Relaxed structures from a DFT study of CCHCHCHC adsorbed on Ni/Si-terminated NiSi(010) (axes b < a < c)

They can include metastable forms and reference structures, such as a clean host or a free molecule. Learned potentials proposed many of the starting structures, and made any amorphous part.

A slab (C5H3Ni40Si40), relaxed in rev-vdW-DF2 with the first 32 atoms held:
88
Lattice="11.2008 0 0 -5.6004 10.3126 0 0 0 25" pbc="T T F"
Ni 1.742 0.04 6
Ni 7.342 0.04 6
Si -0.473 0.931 6
Si 5.128 0.931 6
Ni 1.058 2.618 6
Ni 6.659 2.618 6
Si 3.273 3.509 6
Si 8.873 3.509 6
Ni 1.742 5.196 6
Ni 7.343 5.196 6
Si -0.473 6.087 6
Si 5.128 6.087 6
Ni 1.058 7.774 6
Ni 6.659 7.774 6
Si -2.328 8.666 6
Si 3.273 8.666 6
Si 2.328 1.647 7.682
Si 7.928 1.647 7.682
Ni -1.058 2.538 7.682
Ni 4.542 2.538 7.682
Si 0.473 4.225 7.682
Si 6.073 4.225 7.682
Ni -1.742 5.117 7.682
Ni 3.858 5.117 7.682
Si -3.273 6.803 7.682
Si 2.328 6.803 7.682
Ni -1.058 7.695 7.682
Ni 4.542 7.695 7.682
Si 0.473 9.382 7.682
Si 6.073 9.382 7.682
Ni -1.742 10.273 7.682
Ni 3.858 10.273 7.682
Si 5.15 0.945 9.334
Ni 1.017 2.608 9.325
Si 3.204 3.471 9.289
Si 8.864 3.513 9.347
Ni 1.732 5.207 9.335
Si -0.454 6.109 9.343
Si 5.168 6.113 9.316
Ni 6.669 7.801 9.343
Ni 1.726 0.032 9.373
Ni 7.355 0.063 9.41
Si 10.703 0.899 9.386
Ni 6.663 2.629 9.352
Ni 7.36 5.223 9.4
Ni 1.071 7.807 9.38
Si -2.321 8.681 9.358
Si 3.29 8.689 9.375
Ni 3.848 5.068 10.84
Ni 3.872 0.014 11.005
Si 2.279 1.648 11.003
Ni -1.087 2.531 10.998
Ni 4.476 2.536 10.992
Si 0.488 4.205 11.022
Si 6 4.212 10.955
Ni -1.707 5.142 11.013
Si 2.363 6.79 11.009
Ni -1.057 7.709 11.039
Ni 4.563 7.656 10.99
Si 7.88 1.716 11.144
Si -3.243 6.891 11.054
Si 6.108 9.317 11.107
Si 0.443 9.412 11.061
Ni 3.88 10.268 11.138
Ni 7.409 5.213 12.449
Ni 1.054 7.788 12.519
Ni 1.764 0.119 12.596
Ni 7.33 0.076 12.605
Ni 1.011 2.653 12.583
Ni 1.907 5.172 12.577
Si -0.29 5.992 12.642
Si -0.402 0.922 12.705
Si 5.238 0.999 12.666
Si 8.916 3.507 12.708
Si 3.181 8.584 12.715
Si -2.334 8.74 12.663
Ni 6.547 2.932 12.796
Si 3.157 3.279 12.761
Ni 6.789 7.804 12.803
Si 4.342 5.654 12.942
C 4.485 7.444 13.465
C 5.874 4.74 13.593
C 5.502 7.799 14.408
C 6.703 5.528 14.456
C 6.537 6.917 14.816
H 5.471 8.78 14.895
H 7.513 5.028 15.004
H 7.234 7.298 15.566

A slab (C5H3Ni40Si40), relaxed in rev-vdW-DF2 with the first 32 atoms held:
88
Lattice="11.2008 0 0 -5.6004 10.3126 0 0 0 25" pbc="T T F"
Ni 1.742 0.04 6
Ni 7.342 0.04 6
Si -0.473 0.931 6
Si 5.128 0.931 6
Ni 1.058 2.618 6
Ni 6.659 2.618 6
Si 3.273 3.509 6
Si 8.873 3.509 6
Ni 1.742 5.196 6
Ni 7.343 5.196 6
Si -0.473 6.087 6
Si 5.128 6.087 6
Ni 1.058 7.774 6
Ni 6.659 7.774 6
Si -2.328 8.666 6
Si 3.273 8.666 6
Si 2.328 1.647 7.682
Si 7.928 1.647 7.682
Ni -1.058 2.538 7.682
Ni 4.542 2.538 7.682
Si 0.473 4.225 7.682
Si 6.073 4.225 7.682
Ni -1.742 5.117 7.682
Ni 3.858 5.117 7.682
Si -3.273 6.803 7.682
Si 2.328 6.803 7.682
Ni -1.058 7.695 7.682
Ni 4.542 7.695 7.682
Si 0.473 9.382 7.682
Si 6.073 9.382 7.682
Ni -1.742 10.273 7.682
Ni 3.858 10.273 7.682
Si -0.459 0.982 9.333
Ni 6.654 2.619 9.337
Si 3.256 3.488 9.331
Si 5.191 6.073 9.299
Ni 1.027 7.776 9.345
Si -2.331 8.688 9.345
Si 3.216 8.685 9.301
Ni 7.312 0.047 9.386
Ni 1.755 0.058 9.369
Si 5.126 0.89 9.378
Ni 1.062 2.647 9.369
Si 8.874 3.536 9.362
Ni 1.728 5.197 9.378
Ni 7.377 5.218 9.377
Si -0.489 6.078 9.38
Ni 6.674 7.801 9.351
Ni 9.448 0.008 10.934
Ni 3.89 5.086 10.903
Ni 4.526 7.685 10.851
Si 2.377 1.631 11.037
Si 7.908 1.667 11.039
Ni 4.559 2.494 10.99
Ni -1.087 2.603 11.042
Si 6.064 4.207 11.017
Si 2.395 6.825 10.974
Ni -1.116 7.687 10.993
Si 5.996 9.419 10.982
Si 0.469 4.28 11.09
Si -3.325 6.828 11.082
Si 0.525 9.238 11.136
Ni -1.713 10.226 11.147
Ni -1.713 5.173 11.155
Ni 1.103 2.659 12.534
Ni 1.942 5.222 12.548
Ni 6.415 7.821 12.518
Ni 7.443 0.015 12.561
Ni 1.616 0.119 12.552
Ni 6.629 2.66 12.603
Ni 7.278 5.237 12.59
Si 5.295 0.864 12.657
Si -0.493 0.965 12.661
Si 3.309 3.447 12.673
Si 8.75 3.487 12.689
Si 5.081 5.976 12.664
Ni 1.364 7.711 12.727
Si -2.644 8.659 12.724
Si 3.467 8.676 12.654
Si -0.961 6.328 12.967
C 0.702 6.093 13.696
C -1.68 7.712 13.965
C 1.023 6.755 14.915
C -1.042 8.157 15.12
H 2.006 6.571 15.365
C 0.177 7.646 15.608
H -1.45 9.028 15.648
H 0.565 8.072 16.537

A slab (C5H3Ni40Si40), relaxed in rev-vdW-DF2 with the first 32 atoms held:
88
Lattice="11.2008 0 0 -5.6004 10.3126 0 0 0 25" pbc="T T F"
Ni 1.742 0.04 6
Ni 7.342 0.04 6
Si -0.473 0.931 6
Si 5.128 0.931 6
Ni 1.058 2.618 6
Ni 6.659 2.618 6
Si 3.273 3.509 6
Si 8.873 3.509 6
Ni 1.742 5.196 6
Ni 7.343 5.196 6
Si -0.473 6.087 6
Si 5.128 6.087 6
Ni 1.058 7.774 6
Ni 6.659 7.774 6
Si -2.328 8.666 6
Si 3.273 8.666 6
Si 2.328 1.647 7.682
Si 7.928 1.647 7.682
Ni -1.058 2.538 7.682
Ni 4.542 2.538 7.682
Si 0.473 4.225 7.682
Si 6.073 4.225 7.682
Ni -1.742 5.117 7.682
Ni 3.858 5.117 7.682
Si -3.273 6.803 7.682
Si 2.328 6.803 7.682
Ni -1.058 7.695 7.682
Ni 4.542 7.695 7.682
Si 0.473 9.382 7.682
Si 6.073 9.382 7.682
Ni -1.742 10.273 7.682
Ni 3.858 10.273 7.682
Ni 1.723 0.053 9.34
Si 5.181 0.959 9.294
Ni 1.053 2.621 9.339
Si -0.437 6.06 9.33
Ni 1.067 7.787 9.333
Si -2.394 8.644 9.281
Ni 7.356 0.053 9.378
Si -0.472 0.933 9.354
Ni 6.667 2.642 9.37
Si 3.265 3.52 9.364
Si 8.882 3.519 9.365
Ni 1.75 5.21 9.385
Ni 7.344 5.204 9.364
Si 5.121 6.113 9.37
Ni 6.646 7.795 9.399
Si 3.277 8.679 9.368
Ni -1.733 10.256 10.795
Ni -1.061 7.696 10.875
Si 2.322 1.617 11.037
Si 7.956 1.648 11.046
Ni 4.5 2.511 11.028
Si 0.471 4.177 11.029
Si 6.025 4.214 11.028
Ni -1.699 5.119 11.049
Ni 3.857 5.166 11.047
Si -3.202 6.808 11.029
Si 0.428 9.376 11.017
Ni -1.061 2.52 11.052
Si 2.298 6.85 11.078
Ni 4.515 7.749 11.077
Si -5.086 9.419 11.101
Ni 3.899 10.29 11.065
Ni 7.255 0.113 12.537
Ni 1.71 5.234 12.544
Ni 7.347 5.211 12.524
Ni 6.786 7.837 12.55
Ni 6.6 2.623 12.551
Ni 1.102 2.668 12.608
Si 5.278 6.13 12.61
Ni 1.892 0.062 12.701
Si -0.282 0.891 12.699
Si 5.047 0.878 12.658
Si 3.221 3.526 12.658
Si 8.75 3.459 12.668
Si -0.423 6.016 12.711
Ni 0.985 7.839 12.659
Si 3.115 8.711 12.667
Si -2.178 8.535 12.814
C -1.843 10.227 13.638
C -0.983 7.432 13.783
C -0.508 7.872 15.02
C -1.581 10.124 15.06
H 0.204 7.242 15.568
H 3.844 0.705 15.675
C -0.953 9.059 15.677
H -0.681 9.172 16.73

A slab (C5H3Ni40Si40), relaxed in rev-vdW-DF2 with the first 32 atoms held:
88
Lattice="11.2008 0 0 -5.6004 10.3126 0 0 0 25" pbc="T T F"
Ni 1.742 0.04 6
Ni 7.342 0.04 6
Si -0.473 0.931 6
Si 5.128 0.931 6
Ni 1.058 2.618 6
Ni 6.659 2.618 6
Si 3.273 3.509 6
Si 8.873 3.509 6
Ni 1.742 5.196 6
Ni 7.343 5.196 6
Si -0.473 6.087 6
Si 5.128 6.087 6
Ni 1.058 7.774 6
Ni 6.659 7.774 6
Si -2.328 8.666 6
Si 3.273 8.666 6
Si 2.328 1.647 7.682
Si 7.928 1.647 7.682
Ni -1.058 2.538 7.682
Ni 4.542 2.538 7.682
Si 0.473 4.225 7.682
Si 6.073 4.225 7.682
Ni -1.742 5.117 7.682
Ni 3.858 5.117 7.682
Si -3.273 6.803 7.682
Si 2.328 6.803 7.682
Ni -1.058 7.695 7.682
Ni 4.542 7.695 7.682
Si 0.473 9.382 7.682
Si 6.073 9.382 7.682
Ni -1.742 10.273 7.682
Ni 3.858 10.273 7.682
Si -0.448 0.935 9.322
Ni 1.071 2.623 9.323
Si 8.859 3.524 9.332
Ni 7.341 5.202 9.348
Si -0.439 6.076 9.325
Si 3.251 8.671 9.346
Ni 1.753 0.055 9.372
Ni 7.32 0.055 9.382
Si 5.09 0.933 9.389
Ni 6.633 2.624 9.362
Si 3.29 3.505 9.372
Ni 1.766 5.206 9.366
Si 5.13 6.096 9.356
Ni 1.059 7.786 9.352
Ni 6.668 7.793 9.388
Si -2.324 8.703 9.357
Ni -1.055 7.674 10.931
Si 7.987 1.699 10.995
Ni -1.05 2.547 10.97
Si 0.493 4.196 10.991
Si 6.043 4.209 11.028
Ni -1.68 5.12 11.03
Ni 3.853 5.13 11.042
Si -3.207 6.783 10.988
Ni 4.523 7.703 11.02
Si 0.455 9.373 11.04
Si 6.04 9.42 11.045
Ni 3.867 10.286 10.969
Si 2.299 1.657 11.064
Ni 4.504 2.527 11.113
Si 2.314 6.829 11.07
Ni -1.716 10.258 11.149
Ni 7.411 0.105 12.473
Ni 7.367 5.207 12.523
Ni 6.688 7.778 12.469
Ni 1.707 0.093 12.627
Si -0.416 0.913 12.645
Ni 1.012 2.691 12.614
Ni 6.753 2.691 12.571
Ni 1.704 5.235 12.558
Si 5.236 6.058 12.639
Ni 0.998 7.826 12.649
Si 5.314 0.963 12.687
Si 3.163 3.518 12.704
Si 8.901 3.505 12.709
Si 3.203 8.66 12.652
Si -0.442 5.873 12.814
Si -2.357 8.347 12.827
C -2.163 10.103 13.328
C -0.899 7.472 13.632
C 4.363 0.165 14.379
C -0.124 8.201 14.601
H 4.16 1.07 14.973
C -0.32 9.543 14.971
H 0.596 7.642 15.211
H 0.301 9.926 15.785
